Relaxed point defects in MgIn4ON4 (Pmn21)

Each is one defect in a periodic cell, named by the atoms that it adds and removes. Nearby atoms may have rearranged, and its site needn't be the most stable one. Unless it was free, the lattice is the bulk crystal's, which may come from another functional.

In in place of one N atom (In49Mg12N47O12, charge -2), loosely relaxed in r2SCAN+rVV10:
120
Lattice="0 0 9.7777 10.4643 0 0 0 17.4024 0" pbc="T T T"
In 0.003 7.778 0.002
In 3.534 7.753 0.012
Mg 3.499 0.791 0.113
Mg 6.936 0.802 0.11
Mg 10.448 0.802 0.106
N 8.59 15.149 1.045
N 1.773 11.26 1.073
N 8.634 11.303 1.074
O 1.735 0.746 1.192
O 5.218 0.755 1.227
O 8.702 0.779 1.191
N 1.76 4.21 1.22
N 8.714 4.232 1.224
N 1.766 7.767 1.216
N 8.72 7.801 1.232
N 5.208 11.382 1.211
N 1.724 15.03 1.188
N 5.182 15.009 1.234
N 5.239 4.211 1.255
N 5.255 7.783 1.275
In 8.494 13.234 2.037
In 1.888 13.096 2.125
In 1.757 5.995 2.418
In 8.725 6.018 2.42
In 1.744 9.568 2.397
In 5.237 9.606 2.421
In 8.733 9.619 2.407
In 5.2 13.193 2.39
In 1.743 2.491 2.493
In 5.231 2.489 2.529
In 8.713 2.508 2.495
In 5.246 5.999 2.454
Mg 1.694 16.613 2.522
Mg 5.207 16.609 2.518
Mg 8.706 16.617 2.5
N 0.01 5.966 3.648
N 3.435 13.173 3.632
N 6.96 13.184 3.622
O 3.445 16.657 3.617
O 6.963 16.658 3.618
O 10.437 16.861 3.641
N 3.475 2.395 3.721
N 6.983 2.397 3.728
N 10.462 2.484 3.691
N 3.488 5.986 3.678
N 6.997 5.989 3.682
N 0.009 9.431 3.652
N 3.48 9.583 3.654
N 6.991 9.589 3.654
In 10.342 13.304 3.834
In 3.48 7.791 4.841
In 6.995 7.798 4.838
In 3.47 11.375 4.847
In 7.023 11.388 4.828
In 0.005 4.236 4.889
In 3.489 4.204 4.881
In 6.988 4.207 4.883
In 0.007 7.698 4.879
In 3.412 14.908 4.919
In 6.989 14.908 4.923
Mg 3.454 0.769 4.95
Mg 6.972 0.765 4.955
Mg 10.446 0.934 4.968
In 0.117 11.052 5.053
In 10.424 15.369 5.307
O 5.207 0.76 6.037
O 1.719 0.795 6.084
O 8.713 0.798 6.089
N 1.75 4.225 6.135
N 5.238 4.21 6.124
N 8.726 4.234 6.136
N 1.756 7.754 6.116
N 5.237 7.765 6.059
N 8.721 7.766 6.107
N 5.252 11.37 6.052
N 5.196 15.006 6.094
N 8.712 11.323 6.158
N 1.869 11.269 6.272
N 1.83 15.126 6.341
N 8.561 15.127 6.36
In 5.236 9.564 7.222
In 5.199 13.179 7.227
In 1.763 6 7.344
In 5.242 6.016 7.299
In 8.718 6.015 7.338
In 8.697 9.53 7.333
In 1.716 13.181 7.273
In 8.705 13.184 7.28
Mg 5.179 16.642 7.344
In 1.747 2.519 7.414
In 5.234 2.475 7.383
In 8.717 2.527 7.414
In 1.798 9.477 7.4
Mg 1.77 16.755 7.505
Mg 8.624 16.762 7.516
N 6.93 9.514 8.517
N 10.46 9.529 8.547
N 3.482 13.164 8.527
N 6.923 13.151 8.507
N 10.445 13.168 8.538
O 3.514 16.73 8.538
O 10.443 16.734 8.52
O 6.844 16.775 8.498
N 0 2.409 8.621
N 3.497 2.391 8.614
N 6.969 2.409 8.616
N 0.006 6 8.572
N 3.516 5.986 8.57
N 6.968 6.006 8.571
N 3.574 9.491 8.561
In 3.534 11.328 9.643
In 6.887 11.326 9.644
In 10.433 11.351 9.688
In 3.475 14.933 9.74
In 6.843 14.959 9.664
In 0.003 4.219 9.775
In 3.51 4.202 9.766
In 6.967 4.221 9.765
In 6.971 7.787 9.775
In 10.419 14.934 9.758

In in place of one N atom (In49Mg12N47O12, charge +3, atomic moments summing to 0.6 μB), loosely relaxed in r2SCAN+rVV10:
120
Lattice="0 0 9.7777 10.4643 0 0 0 17.4024 0" pbc="T T T"
Mg 0.006 0.772 0.006
In 10.461 14.911 0.021
Mg 3.555 0.786 0.082
Mg 6.909 0.787 0.085
In 3.518 14.88 0.099
In 6.936 14.878 0.101
O 1.757 0.705 1.109
O 8.72 0.719 1.131
N 1.757 11.376 1.14
N 8.701 11.378 1.139
O 5.233 0.774 1.238
N 5.237 4.232 1.229
N 1.75 4.282 1.159
N 8.727 4.285 1.161
N 1.745 7.82 1.178
N 5.23 7.841 1.202
N 8.719 7.823 1.177
N 5.229 11.434 1.186
N 1.722 15.03 1.258
N 5.226 15.001 1.327
N 8.733 15.033 1.258
In 1.804 2.513 2.282
In 8.641 2.526 2.279
In 1.786 13.144 2.323
In 8.671 13.146 2.322
In 1.755 6.059 2.384
In 5.233 6.06 2.389
In 8.712 6.067 2.385
In 1.753 9.612 2.363
In 5.231 9.639 2.38
In 8.709 9.614 2.364
In 5.23 2.52 2.503
In 5.228 13.176 2.457
Mg 1.766 16.649 2.513
Mg 5.23 16.637 2.54
Mg 8.697 16.646 2.521
N 10.46 13.005 3.5
N 0 6.006 3.639
N 3.485 6.036 3.636
N 6.981 6.035 3.634
N 3.483 9.632 3.626
N 6.978 9.631 3.626
N 10.463 9.57 3.597
O 3.476 16.684 3.628
O 6.985 16.684 3.628
N 3.418 2.416 3.688
N 7.05 2.414 3.69
N 3.452 13.205 3.67
N 7.005 13.205 3.67
O 10.459 16.771 3.789
In 0.016 1.536 4.531
In 10.462 14.614 4.742
In 3.483 4.264 4.833
In 6.98 4.266 4.836
In 0 7.832 4.835
In 3.49 7.841 4.811
In 6.974 7.84 4.811
In 10.462 11.298 4.836
In 3.479 11.395 4.846
In 6.98 11.394 4.845
Mg 3.487 0.784 4.939
Mg 6.979 0.779 4.946
In 3.463 14.941 4.914
In 6.997 14.94 4.915
In 10.454 4.458 5.056
O 5.231 0.763 6.048
O 1.654 0.694 6.096
O 8.786 0.678 6.115
N 5.231 4.229 6.071
N 1.785 4.257 6.147
N 1.749 7.842 6.065
N 5.232 7.822 6.054
N 8.714 7.842 6.065
N 1.73 11.437 6.088
N 5.229 11.415 6.084
N 8.729 11.435 6.087
N 5.229 15.035 6.114
N 1.621 15.124 6.098
N 8.837 15.12 6.1
Mg 10.453 16.782 6.078
N 8.667 4.264 6.16
In 5.231 9.605 7.25
In 5.236 2.516 7.35
In 1.776 6.105 7.314
In 5.232 6.05 7.252
In 8.686 6.109 7.321
In 1.748 9.629 7.275
In 8.715 9.628 7.275
In 1.725 13.228 7.278
In 5.229 13.211 7.268
In 8.733 13.226 7.277
In 1.743 2.52 7.408
In 8.724 2.513 7.402
Mg 5.229 16.636 7.383
Mg 1.983 16.582 7.561
Mg 8.469 16.578 7.565
O 10.461 16.679 8.323
N 3.516 6.039 8.538
N 6.945 6.041 8.543
N 0 6.062 8.508
N 3.497 9.609 8.504
N 6.964 9.608 8.503
N 10.462 9.614 8.503
N 3.476 13.229 8.516
N 6.981 13.228 8.516
N 10.46 13.209 8.532
N -0.001 2.426 8.601
N 3.501 2.392 8.585
N 6.969 2.392 8.59
O 3.605 16.645 8.588
O 6.851 16.646 8.596
In 3.526 4.246 9.707
In 6.946 4.247 9.705
In 0.007 4.283 9.687
In 0.001 7.847 9.717
In 3.499 7.84 9.722
In 6.963 7.843 9.725
In 3.503 11.395 9.683
In 6.956 11.394 9.682
In 10.462 11.388 9.698

In in place of one N atom (In49Mg12N47O12, charge -1, atomic moments summing to 0.7 μB), loosely relaxed in r2SCAN+rVV10:
120
Lattice="0 0 9.7777 10.4643 0 0 0 17.4024 0" pbc="T T T"
Mg 3.5 0.793 0.107
Mg 6.937 0.812 0.113
Mg 10.454 0.804 0.105
N 1.784 11.276 1.094
N 8.651 11.29 1.082
N 8.63 15.095 1.112
O 1.74 0.749 1.19
O 5.219 0.755 1.225
O 8.703 0.765 1.189
N 1.756 4.214 1.211
N 5.233 4.215 1.249
N 8.71 4.226 1.216
N 1.763 7.77 1.207
N 8.714 7.791 1.218
N 5.219 11.384 1.215
N 1.745 15.031 1.194
N 5.198 15.008 1.241
N 5.241 7.789 1.263
In 8.418 13.178 2.038
In 1.912 13.112 2.154
In 1.753 5.996 2.409
In 5.236 6.003 2.445
In 8.719 6.01 2.412
In 1.749 9.562 2.393
In 5.234 9.601 2.421
In 8.725 9.59 2.403
In 5.198 13.194 2.394
In 1.744 2.496 2.487
In 5.228 2.493 2.524
In 8.712 2.505 2.489
Mg 1.708 16.622 2.524
Mg 5.213 16.616 2.521
Mg 8.715 16.625 2.514
N 0.005 5.965 3.639
N 0.008 9.412 3.637
N 6.955 13.182 3.642
O 3.455 16.654 3.625
O 6.971 16.654 3.625
O 10.446 16.876 3.643
N 3.473 2.396 3.718
N 6.982 2.397 3.72
N 10.461 2.49 3.681
N 3.481 5.989 3.672
N 6.989 5.994 3.673
N 3.479 9.583 3.657
N 6.989 9.59 3.656
N 3.459 13.172 3.653
In 10.338 13.325 3.829
In 3.478 7.787 4.84
In 6.992 7.793 4.839
In 7.013 11.38 4.841
In 0.002 4.237 4.882
In 3.482 4.205 4.874
In 6.983 4.209 4.872
In 0.004 7.685 4.878
In 3.471 11.368 4.852
In 3.427 14.915 4.929
In 6.995 14.918 4.936
Mg 3.463 0.773 4.953
Mg 6.978 0.772 4.955
Mg 10.454 0.951 4.968
In 0.048 11.023 5.023
In 10.417 15.399 5.295
O 5.217 0.759 6.042
O 1.723 0.79 6.085
O 8.721 0.797 6.088
N 1.745 4.227 6.13
N 5.233 4.211 6.114
N 8.721 4.236 6.127
N 1.752 7.764 6.113
N 5.235 7.766 6.059
N 8.719 7.771 6.108
N 5.244 11.372 6.067
N 5.206 15.005 6.109
N 1.809 11.3 6.215
N 8.698 11.329 6.176
N 1.815 15.11 6.322
N 8.572 15.127 6.369
In 5.234 9.559 7.226
In 5.21 13.181 7.241
In 1.758 6.002 7.337
In 5.237 6.011 7.292
In 8.713 6.012 7.333
In 8.694 9.526 7.345
In 1.718 13.184 7.287
In 8.709 13.189 7.295
In 1.746 2.52 7.41
In 5.231 2.48 7.377
In 8.714 2.531 7.408
In 1.782 9.501 7.372
Mg 5.199 16.647 7.354
Mg 1.776 16.745 7.499
Mg 8.638 16.768 7.521
N 3.553 9.513 8.541
N 6.926 9.513 8.525
N 10.462 9.537 8.547
N 3.485 13.163 8.53
N 6.934 13.156 8.527
O 3.523 16.724 8.53
O 10.451 16.722 8.531
O 6.867 16.76 8.524
N 3.495 2.394 8.608
N 6.966 2.407 8.608
N 10.461 2.407 8.614
N 0.002 6 8.564
N 3.511 5.992 8.562
N 6.962 6.002 8.563
N 10.449 13.167 8.551
In 6.891 11.319 9.643
In 3.537 11.331 9.653
In 10.454 11.35 9.696
In 3.491 14.937 9.741
In 6.872 14.962 9.691
In -0.001 4.218 9.767
In 3.506 4.207 9.759
In 6.962 4.218 9.76
In 0.002 7.774 9.77
In 3.523 7.765 9.77
In 6.961 7.775 9.771
In 10.443 14.931 9.771

In in place of one Mg atom (In49Mg11N48O12, charge +1), relaxed in r2SCAN+rVV10:
120
Lattice="0 0 9.7777 10.4643 0 0 0 17.4024 0" pbc="T T T"
In 10.462 14.845 0.047
In 3.488 14.897 0.034
In 6.972 14.897 0.035
In 0.001 0.829 0.058
Mg 3.533 0.763 0.06
Mg 6.936 0.763 0.061
O 1.795 0.749 1.225
O 5.234 0.747 1.191
O 8.672 0.749 1.226
N 1.743 4.223 1.225
N 5.232 4.221 1.223
N 8.72 4.222 1.225
N 1.742 7.81 1.212
N 5.231 7.807 1.209
N 8.719 7.81 1.212
N 1.741 11.385 1.21
N 5.229 11.382 1.208
N 8.718 11.385 1.211
N 1.739 15.01 1.25
N 5.229 15.004 1.253
N 8.72 15.009 1.251
In 1.748 6.036 2.415
In 5.232 6.028 2.405
In 8.716 6.036 2.415
In 1.744 9.6 2.409
In 5.231 9.597 2.404
In 8.718 9.599 2.409
In 1.743 13.176 2.405
In 5.229 13.177 2.397
In 8.715 13.176 2.405
In 1.761 2.536 2.538
In 5.233 2.497 2.493
In 8.705 2.535 2.539
Mg 1.756 16.596 2.543
Mg 5.233 16.618 2.512
Mg 8.709 16.596 2.543
O 3.494 16.649 3.628
O 6.971 16.649 3.629
O 0 16.653 3.623
N 0 2.399 3.718
N 3.501 2.405 3.729
N 6.963 2.404 3.729
N -0.001 6.017 3.658
N 3.491 6.017 3.661
N 6.971 6.016 3.66
N 3.488 9.592 3.653
N 6.972 9.592 3.653
N 10.462 9.593 3.653
N 3.487 13.168 3.651
N 6.97 13.168 3.651
N 10.461 13.171 3.652
In 3.488 11.376 4.849
In 6.972 11.375 4.849
In 10.462 11.377 4.849
In 0 4.236 4.861
In 3.503 4.236 4.865
In 6.962 4.236 4.864
In -0.001 7.81 4.851
In 3.491 7.81 4.852
In 6.972 7.81 4.852
In 3.495 14.89 4.921
In 6.965 14.889 4.921
In 10.462 14.892 4.924
Mg 0.002 0.764 4.956
Mg 3.503 0.764 4.953
Mg 6.965 0.764 4.953
O 1.749 0.747 6.07
O 5.234 0.744 6.078
O 8.718 0.746 6.07
N 1.745 4.243 6.105
N 5.232 4.23 6.132
N 8.718 4.243 6.104
N 1.744 7.809 6.096
N 5.231 7.804 6.104
N 8.718 7.808 6.095
N 1.742 11.383 6.095
N 5.229 11.385 6.101
N 8.716 11.382 6.095
N 1.745 14.989 6.131
N 5.229 14.996 6.147
N 8.713 14.988 6.131
In 1.791 2.508 7.331
In 8.675 2.507 7.33
In 1.749 6.039 7.302
In 5.232 6.032 7.314
In 8.715 6.038 7.301
In 1.744 9.598 7.29
In 5.231 9.597 7.295
In 8.718 9.597 7.29
In 1.745 13.173 7.289
In 5.229 13.176 7.298
In 8.713 13.172 7.289
In 5.234 2.488 7.378
Mg 1.784 16.605 7.363
Mg 5.233 16.615 7.391
Mg 8.683 16.604 7.363
N 0.001 2.473 8.541
N -0.001 6.031 8.544
N 3.485 9.591 8.541
N 6.976 9.591 8.541
N 10.462 9.592 8.536
N 3.483 13.171 8.548
N 6.975 13.171 8.548
N 10.461 13.155 8.536
O -0.001 16.609 8.466
O 3.488 16.654 8.512
O 6.976 16.654 8.512
N 3.484 2.391 8.602
N 6.982 2.391 8.603
N 3.484 6.012 8.559
N 6.979 6.012 8.56
In 3.49 4.219 9.748
In 6.975 4.219 9.748
In -0.001 7.82 9.744
In 3.487 7.811 9.742
In 6.976 7.811 9.743
In 3.485 11.374 9.739
In 6.975 11.374 9.739
In 10.462 11.366 9.74
In 0 4.283 9.766

N in place of one O atom (In96Mg24N97O23, charge -1), relaxed in r2SCAN+rVV10:
240
Lattice="-10.4643 0 9.7777 10.4643 0 9.7777 0 17.4024 0" pbc="T T T"
In -0.001 14.914 0.035
Mg 0 0.766 0.059
In -1.742 6.018 2.406
In 1.742 6.017 2.406
In -1.741 9.6 2.405
In 1.741 9.6 2.405
In -1.731 13.201 2.405
In 1.731 13.2 2.405
In -1.733 2.469 2.474
In 1.736 2.469 2.474
Mg -1.741 16.625 2.475
Mg 1.739 16.625 2.474
O -3.527 16.649 3.595
O 3.528 16.649 3.596
N -0.001 16.688 3.552
N -3.484 2.401 3.691
N 3.487 2.401 3.691
N 0.002 2.46 3.7
N -3.485 6.017 3.662
N 0 6.038 3.657
N 3.485 6.017 3.661
N -3.485 9.591 3.657
N 0 9.595 3.656
N 3.485 9.591 3.657
N -3.486 13.175 3.652
N 0 13.164 3.665
N 3.486 13.175 3.652
In -3.479 4.213 4.846
In 3.48 4.213 4.845
In -3.48 11.385 4.846
In 0 11.392 4.848
In 3.479 11.385 4.846
In 0 15.024 4.836
Mg -3.476 0.764 4.925
Mg 0.002 0.781 4.908
Mg 3.479 0.763 4.925
In 0 4.246 4.855
In -3.484 7.806 4.854
In 0 7.817 4.856
In 3.484 7.805 4.854
In -3.464 14.92 4.911
In 3.463 14.92 4.911
O -5.225 0.749 6.049
O 5.227 0.749 6.049
O -1.758 0.77 6.076
O 1.76 0.77 6.075
N -5.226 4.23 6.099
N -1.745 4.241 6.112
N 1.746 4.241 6.111
N 5.227 4.231 6.099
N -5.228 7.806 6.105
N -1.743 7.81 6.109
N 1.743 7.81 6.108
N 5.228 7.806 6.105
N -5.226 11.379 6.097
N -1.743 11.377 6.105
N 1.743 11.377 6.106
N 5.226 11.379 6.097
N -5.224 14.998 6.128
N -1.737 14.987 6.145
N 1.736 14.987 6.146
N 5.223 14.998 6.128
In -5.229 6.019 7.299
In -1.745 6.027 7.306
In 1.745 6.027 7.306
In 5.229 6.018 7.299
In -5.228 9.598 7.297
In -1.743 9.601 7.301
In 1.743 9.6 7.302
In 5.228 9.598 7.298
In -5.217 13.183 7.28
In -1.733 13.19 7.279
In 1.733 13.189 7.279
In 5.217 13.183 7.28
In -5.221 2.491 7.356
In -1.741 2.496 7.364
In 1.744 2.496 7.364
In 5.223 2.491 7.356
Mg -5.217 16.626 7.371
Mg -1.737 16.625 7.367
Mg 1.737 16.625 7.367
Mg 5.217 16.626 7.37
N -6.973 9.592 8.546
N 6.973 9.592 8.546
N -6.963 13.16 8.528
N -3.481 13.163 8.543
N 3.481 13.163 8.544
N 6.963 13.161 8.528
O -6.959 16.655 8.484
O -3.48 16.656 8.497
O 0 16.657 8.502
O 3.48 16.656 8.497
O 6.959 16.655 8.484
N -6.965 2.404 8.572
N -3.486 2.407 8.587
N 0.001 2.408 8.59
N 3.488 2.406 8.587
N 6.967 2.404 8.572
N -6.973 6.014 8.55
N -3.489 6.019 8.557
N 0 6.021 8.558
N 3.489 6.019 8.557
N 6.974 6.014 8.55
N -3.488 9.592 8.552
N 0 9.593 8.554
N 3.488 9.592 8.552
N 0 13.164 8.552
In -6.976 4.211 9.74
In -3.489 4.217 9.742
In 0.001 4.219 9.742
In 3.49 4.217 9.743
In 6.977 4.211 9.74
In -6.975 7.804 9.742
In -3.489 7.807 9.748
In 0 7.808 9.75
In 3.489 7.806 9.749
In 6.975 7.804 9.742
In -6.975 11.383 9.741
In -3.488 11.382 9.744
In 0 11.382 9.747
In 3.488 11.382 9.744
In 6.975 11.383 9.742
Mg -6.957 0.773 9.813
Mg -3.478 0.773 9.822
Mg 0.001 0.775 9.824
Mg 3.481 0.773 9.822
Mg 6.958 0.774 9.813
In -6.959 14.902 9.785
In -3.478 14.905 9.793
In 0 14.908 9.797
In 3.478 14.905 9.793
In 6.958 14.902 9.785
O -5.217 0.748 10.938
O -1.739 0.748 10.946
O 1.741 0.748 10.946
O 5.219 0.748 10.939
O -8.69 0.765 10.906
O 8.692 0.766 10.905
N -8.718 4.223 10.993
N -5.232 4.228 10.996
N -1.744 4.23 10.997
N 1.745 4.23 10.998
N 5.233 4.228 10.997
N 8.718 4.224 10.993
N -8.719 7.807 10.988
N -5.233 7.807 10.996
N -1.745 7.808 10.999
N 1.745 7.808 10.999
N 5.233 7.807 10.997
N 8.719 7.807 10.988
N -8.718 11.387 10.99
N -5.232 11.384 10.996
N -1.744 11.383 10.999
N 1.744 11.383 11
N 5.232 11.384 10.996
N 8.718 11.387 10.99
N -8.695 14.987 10.985
N -5.219 14.998 11.013
N -1.741 15.002 11.023
N 1.74 15.002 11.023
N 5.218 14.998 11.013
N 8.694 14.988 10.986
In -5.235 6.02 12.191
In -1.745 6.021 12.192
In 1.745 6.021 12.193
In 5.235 6.02 12.191
In -5.235 9.599 12.189
In -1.745 9.598 12.192
In 1.745 9.598 12.193
In 5.235 9.598 12.189
In -5.237 13.191 12.18
In -1.745 13.188 12.181
In 1.745 13.188 12.181
In 5.237 13.191 12.18
In -5.235 2.486 12.252
In -1.744 2.491 12.253
In 1.747 2.49 12.254
In 5.238 2.486 12.253
Mg -5.217 16.623 12.261
Mg -1.739 16.626 12.269
Mg 1.74 16.626 12.269
Mg 5.217 16.623 12.261
N -3.489 6.016 13.442
N 0 6.016 13.443
N 3.489 6.016 13.442
N -3.49 9.591 13.439
N 0 9.591 13.44
N 3.49 9.591 13.439
N -3.489 13.173 13.433
N 0 13.173 13.435
N 3.489 13.173 13.433
O -3.477 16.653 13.386
O 0 16.654 13.391
O 3.478 16.653 13.387
N -3.488 2.399 13.471
N 0.001 2.398 13.473
N 3.49 2.399 13.472
In -3.491 4.213 14.628
In 0.001 4.214 14.63
In 3.492 4.213 14.628
In -3.491 7.804 14.636
In 0 7.804 14.637
In 3.491 7.804 14.636
In -3.492 11.382 14.63
In 0 11.382 14.632
In 3.491 11.382 14.63
Mg -3.49 0.77 14.715
Mg 0.001 0.771 14.719
Mg 3.493 0.77 14.716
In -3.496 14.909 14.696
In 0 14.909 14.698
In 3.494 14.909 14.696
O -1.745 0.747 15.833
O 1.747 0.747 15.833
N -1.745 4.227 15.881
N 1.746 4.227 15.881
N -1.746 7.806 15.884
N 1.745 7.806 15.884
N -1.746 11.383 15.879
N 1.745 11.383 15.879
N -1.747 15.001 15.913
N 1.746 15.001 15.913
In -1.745 2.489 17.144
In 1.747 2.489 17.145
In -1.745 6.018 17.079
In 1.745 6.018 17.079
In -1.746 9.598 17.077
In 1.746 9.598 17.077
In -1.747 13.185 17.07
In 1.746 13.185 17.07
Mg -1.748 16.627 17.163
Mg 1.748 16.627 17.163
N 0 6.012 18.328
N 0 9.593 18.323
N 0 13.172 18.318
O 0 16.655 18.272
N 0.001 2.398 18.358
In 0 4.21 19.521
In 0 7.804 19.519
In 0 11.385 19.52
